Relaxed point defects in HoPdGa4 (Cmcm)

Each is one defect in a periodic cell, named by the atoms that it adds and removes. Nearby atoms may have rearranged, and its site needn't be the most stable one. Unless it was free, the lattice is the bulk crystal's, which may come from another functional.

One interstitial H atom (Ga16HHo4Pd4), relaxed in r2SCAN with the lattice free:
25
Lattice="4.2391 -0.0031 -6.6611 -2.1272 7.6361 -0.0012 6.3645 7.6315 0.0075" pbc="T T T"
Ga 4.172 7.602 -6.557
Ga 8.592 7.597 -6.423
Ga 4.233 4.914 -6.264
Ga 6.349 12.526 -6.255
Ga 6.38 6.663 -5.053
Pd 2.108 4.224 -4.959
Ho 4.232 1.876 -4.919
Pd 6.353 4.213 -4.902
Ho 6.353 9.512 -4.939
Ga 2.147 6.672 -4.832
Ga 4.23 4.903 -3.609
Ga 6.348 12.548 -3.602
Ga 4.355 7.603 -3.461
Ga 8.408 7.59 -3.322
Ga 2.063 2.72 -2.948
Ga 4.221 10.264 -2.916
Ho 2.134 5.76 -1.603
Ga 6.321 8.537 -1.607
Ga 1.694 8.605 -1.646
Pd 2.103 10.993 -1.604
Pd 6.34 11.002 -1.596
Ho 4.224 13.346 -1.602
H 3.093 7.651 -1.529
Ga 2.068 2.709 -0.258
Ga 4.216 10.278 -0.28
